Relaxed point defects in B (Pnnm)

Each is one defect in a periodic cell, named by the atoms that it adds and removes. Nearby atoms may have rearranged, and its site needn't be the most stable one. Unless it was free, the lattice is the bulk crystal's, which may come from another functional.

Cr in place of one B atom (B111Cr, charge +2, atomic moments summing to 2.6 μB), loosely relaxed in r2SCAN:
112
Lattice="10.0631 0 0 5.0315 -5.5995 -6.9355 5.0315 5.5995 -6.9355" pbc="T T T"
B 11.791 -0.517 -11.838
B 16.839 -0.525 -11.849
B 13.337 0.535 -11.837
B 18.383 0.526 -11.831
B 8.348 -1.238 -11.277
B 13.374 -1.223 -11.266
B 11.755 1.226 -11.261
B 16.801 1.229 -11.261
B 9.204 -2.7 -10.455
B 14.222 -2.681 -10.396
B 11.823 -1.523 -10.403
B 16.859 -1.54 -10.42
B 9.23 0.022 -10.391
B 10.88 -0.047 -10.386
B 14.26 0.045 -10.403
B 15.911 -0.042 -10.417
B 8.282 1.521 -10.369
B 13.313 1.523 -10.392
B 10.907 2.688 -10.446
B 15.941 2.691 -10.396
B 8.352 -1.267 -9.549
B 13.38 -1.231 -9.534
B 11.76 1.233 -9.525
B 16.779 1.223 -9.523
B 6.723 -0.569 -8.997
B 11.811 -0.534 -8.96
B 13.35 0.515 -8.96
B 8.309 0.481 -8.941
B 10.835 -3.355 -8.37
B 15.832 -3.327 -8.381
B 9.306 -2.322 -8.408
B 14.297 -2.296 -8.379
B 15.848 2.293 -8.379
B 10.852 2.351 -8.412
B 14.316 3.323 -8.374
B 9.305 3.407 -8.394
B 9.257 1.746 -7.894
B 9.24 -4.033 -7.806
B 14.273 -4.044 -7.8
B 5.776 -1.618 -7.839
B 10.92 -1.633 -7.826
B 14.284 1.564 -7.807
B 5.827 4.044 -7.812
B 10.881 4.055 -7.803
B 9.258 0.266 -7.22
B 9.408 -1.338 -6.97
B 11.734 -0.131 -6.952
B 10.748 1.266 -6.956
B 8.392 -5.467 -6.931
B 13.43 -5.477 -6.944
B 5.773 -4.325 -6.933
B 10.791 -4.337 -6.92
B 11.755 -2.886 -6.926
B 6.699 -2.813 -6.937
B 13.396 -2.769 -6.93
B 8.364 -2.726 -6.948
B 14.337 -1.279 -6.93
Cr 7.157 -0.217 -6.914
B 13.43 0.125 -6.948
B 5.763 1.316 -6.936
B 6.71 2.773 -6.939
B 11.738 2.752 -6.94
B 13.398 2.827 -6.938
B 8.361 2.895 -6.936
B 9.314 4.35 -6.925
B 14.332 4.317 -6.938
B 6.691 5.496 -6.924
B 11.715 5.474 -6.918
B 9.232 -4.011 -6.054
B 14.273 -4.049 -6.057
B 10.905 -1.612 -6.061
B 14.281 1.563 -6.062
B 5.826 4.042 -6.064
B 10.875 4.027 -6.059
B 5.774 -1.62 -6.03
B 9.2 1.621 -6.013
B 5.772 -3.328 -5.486
B 10.828 -3.332 -5.485
B 4.238 -2.303 -5.486
B 9.298 -2.267 -5.491
B 5.789 2.291 -5.493
B 10.814 2.28 -5.483
B 4.253 3.317 -5.501
B 9.297 3.348 -5.486
B 6.741 -0.532 -4.858
B 11.799 -0.523 -4.911
B 13.345 0.522 -4.915
B 8.295 0.554 -4.893
B 11.754 1.23 -4.351
B 3.31 -1.23 -4.337
B 8.357 -1.226 -4.335
B 6.714 1.235 -4.323
B 4.164 -2.684 -3.492
B 6.799 -1.527 -3.459
B 11.82 -1.52 -3.467
B 4.192 0.047 -3.472
B 9.226 0.044 -3.471
B 10.875 -0.044 -3.477
B 3.248 1.52 -3.481
B 8.266 1.536 -3.459
B 5.885 2.685 -3.479
B 9.197 -2.69 -3.412
B 5.841 -0.041 -3.448
B 10.904 2.674 -3.421
B 3.311 -1.214 -2.606
B 8.349 -1.226 -2.597
B 6.724 1.232 -2.586
B 11.756 1.226 -2.61
B 1.724 -0.519 -2.032
B 6.771 -0.519 -2.018
B 3.269 0.532 -2.034
B 8.311 0.525 -2.023

Cr in place of one B atom (B111Cr, charge -3), loosely relaxed in r2SCAN:
112
Lattice="10.0631 0 0 5.0315 -5.5995 -6.9355 5.0315 5.5995 -6.9355" pbc="T T T"
B 11.863 -0.48 -11.895
B 16.821 -0.511 -11.842
B 18.34 0.532 -11.837
B 13.423 0.639 -11.808
B 8.354 -1.23 -11.281
B 13.415 -1.207 -11.3
B 16.791 1.234 -11.244
B 11.767 1.329 -11.242
B 11.846 -1.503 -10.455
B 9.222 -2.701 -10.4
B 16.86 -1.52 -10.41
B 9.242 0.048 -10.412
B 10.915 -0.039 -10.443
B 15.921 -0.046 -10.376
B 14.265 0.071 -10.389
B 8.287 1.506 -10.394
B 10.881 2.693 -10.369
B 15.933 2.704 -10.422
B 14.256 -2.701 -10.334
B 13.333 1.527 -10.319
B 8.377 -1.229 -9.552
B 13.407 -1.243 -9.57
B 11.761 1.225 -9.537
B 16.796 1.228 -9.517
B 11.834 -0.545 -8.987
B 8.314 0.521 -8.952
B 6.798 -0.582 -8.945
B 13.327 0.5 -8.921
B 10.864 -3.323 -8.376
B 14.399 -2.308 -8.38
B 9.4 -2.224 -8.435
B 15.851 2.226 -8.368
B 10.804 2.295 -8.401
B 9.278 3.317 -8.404
B 14.342 3.296 -8.379
B 15.903 -3.407 -8.3
B 9.236 -4.007 -7.768
B 14.233 -4.04 -7.803
B 5.968 -1.684 -7.755
B 10.948 -1.535 -7.834
B 14.28 1.542 -7.783
B 9.24 1.569 -7.813
B 5.833 4.002 -7.836
B 10.851 4.061 -7.821
B 13.412 -5.513 -6.957
B 8.587 -2.596 -6.997
B 14.379 -1.314 -6.955
B 9.419 -1.197 -6.97
B 13.464 0.089 -6.99
B 10.815 1.307 -6.954
B 8.361 2.848 -6.951
B 11.732 2.781 -6.954
B 14.326 4.288 -6.959
B 9.253 4.352 -6.997
B 5.546 -4.448 -6.908
B 10.8 -4.291 -6.901
B 11.749 -2.824 -6.937
B 13.394 -2.761 -6.948
B 6.687 -0.202 -6.86
B 11.772 -0.071 -6.924
B 8.385 0.105 -6.901
B 5.777 1.236 -6.906
B 6.705 2.737 -6.936
B 13.396 2.831 -6.949
B 6.622 5.482 -6.886
B 11.711 5.511 -6.903
Cr 7.261 -3.757 -6.399
B 10.929 -1.496 -6.082
B 9.246 1.592 -6.074
B 14.264 1.552 -6.061
B 5.832 4.019 -6.095
B 10.836 4.063 -6.09
B 9.322 -3.967 -5.984
B 14.17 -4.035 -6.032
B 5.883 -1.666 -6.029
B 10.831 -3.255 -5.467
B 4.231 -2.256 -5.511
B 9.355 -2.172 -5.496
B 5.778 2.276 -5.491
B 10.811 2.3 -5.502
B 4.254 3.333 -5.506
B 9.273 3.372 -5.525
B 5.634 -3.333 -5.35
B 6.775 -0.537 -4.895
B 11.835 -0.492 -4.934
B 8.304 0.524 -4.906
B 13.341 0.545 -4.912
B 3.319 -1.254 -4.359
B 8.377 -1.239 -4.323
B 6.732 1.227 -4.312
B 11.743 1.249 -4.325
B 5.89 2.712 -3.595
B 4.153 -2.688 -3.478
B 6.784 -1.519 -3.455
B 11.81 -1.501 -3.496
B 4.195 0.035 -3.474
B 5.855 -0.045 -3.462
B 10.892 -0.05 -3.476
B 9.233 0.05 -3.457
B 8.298 1.517 -3.456
B 10.918 2.689 -3.49
B 9.225 -2.693 -3.355
B 3.264 1.512 -3.447
B 3.322 -1.286 -2.66
B 8.353 -1.232 -2.602
B 6.723 1.263 -2.593
B 11.734 1.262 -2.601
B 3.251 0.48 -2.076
B 1.743 -0.572 -2.016
B 6.77 -0.527 -2.017
B 8.289 0.523 -2.016
B 3.23 0.098 -0.354

Cr in place of one B atom (B111Cr, charge -2, atomic moments summing to 0.9 μB), loosely relaxed in r2SCAN:
112
Lattice="10.0631 0 0 5.0315 -5.5995 -6.9355 5.0315 5.5995 -6.9355" pbc="T T T"
B 11.853 -0.509 -11.892
B 16.821 -0.512 -11.838
B 18.355 0.525 -11.836
B 13.428 0.614 -11.812
B 8.35 -1.227 -11.273
B 13.411 -1.213 -11.289
B 16.797 1.237 -11.257
B 11.759 1.313 -11.255
B 9.215 -2.69 -10.409
B 14.244 -2.688 -10.356
B 11.846 -1.506 -10.429
B 16.854 -1.519 -10.409
B 9.246 0.046 -10.41
B 10.916 -0.043 -10.437
B 15.917 -0.034 -10.389
B 14.264 0.075 -10.391
B 8.292 1.515 -10.397
B 10.886 2.696 -10.384
B 15.946 2.703 -10.377
B 13.327 1.532 -10.334
B 13.411 -1.237 -9.562
B 8.367 -1.222 -9.539
B 11.761 1.229 -9.542
B 16.804 1.225 -9.529
B 6.77 -0.555 -8.96
B 11.837 -0.531 -8.974
B 8.317 0.517 -8.961
B 13.328 0.51 -8.925
B 10.838 -3.302 -8.378
B 14.398 -2.293 -8.385
B 9.37 -2.211 -8.403
B 15.849 2.242 -8.365
B 10.811 2.296 -8.402
B 9.277 3.317 -8.403
B 14.315 3.309 -8.365
B 15.911 -3.379 -8.305
B 9.227 -4.015 -7.759
B 14.23 -4.037 -7.808
B 5.911 -1.634 -7.78
B 10.936 -1.534 -7.823
B 9.245 1.574 -7.81
B 14.279 1.556 -7.793
B 5.811 3.979 -7.815
B 10.848 4.058 -7.818
B 13.396 -2.754 -6.961
B 14.359 -1.299 -6.954
B 11.757 -0.069 -6.962
B 13.44 0.094 -6.988
B 10.812 1.308 -6.954
B 9.255 4.344 -6.987
B 6.589 5.42 -6.975
B 13.426 -5.506 -6.942
B 5.555 -4.45 -6.933
B 10.802 -4.294 -6.918
B 11.756 -2.822 -6.949
B 8.579 -2.6 -6.942
B 9.421 -1.196 -6.942
B 6.681 -0.214 -6.902
B 8.394 0.112 -6.935
B 5.769 1.225 -6.922
B 6.708 2.72 -6.936
B 8.36 2.845 -6.949
B 11.73 2.779 -6.95
B 13.39 2.822 -6.934
B 14.325 4.285 -6.932
B 11.71 5.506 -6.91
Cr 7.289 -3.838 -6.412
B 5.876 -1.64 -6.052
B 10.946 -1.497 -6.071
B 9.247 1.586 -6.071
B 14.27 1.552 -6.059
B 5.834 3.991 -6.069
B 10.837 4.062 -6.089
B 9.341 -3.974 -5.971
B 14.18 -4.032 -6.046
B 10.856 -3.264 -5.477
B 4.245 -2.253 -5.511
B 9.395 -2.171 -5.471
B 5.791 2.253 -5.495
B 10.816 2.294 -5.5
B 4.255 3.309 -5.497
B 9.277 3.361 -5.518
B 5.646 -3.334 -5.379
B 6.769 -0.539 -4.899
B 11.832 -0.498 -4.917
B 8.318 0.527 -4.9
B 13.344 0.544 -4.913
B 3.323 -1.245 -4.357
B 8.373 -1.22 -4.32
B 6.737 1.224 -4.331
B 11.749 1.243 -4.329
B 4.156 -2.681 -3.492
B 6.789 -1.52 -3.463
B 11.822 -1.502 -3.464
B 4.198 0.041 -3.481
B 5.852 -0.042 -3.471
B 10.896 -0.048 -3.465
B 9.237 0.053 -3.452
B 3.263 1.52 -3.452
B 8.291 1.525 -3.46
B 5.889 2.703 -3.499
B 10.913 2.685 -3.464
B 9.219 -2.683 -3.405
B 3.334 -1.269 -2.651
B 8.347 -1.218 -2.588
B 6.726 1.239 -2.6
B 11.747 1.259 -2.598
B 3.275 0.491 -2.08
B 1.763 -0.54 -2.001
B 6.756 -0.518 -2.028
B 8.297 0.528 -2.023
B 3.229 0.078 -0.345
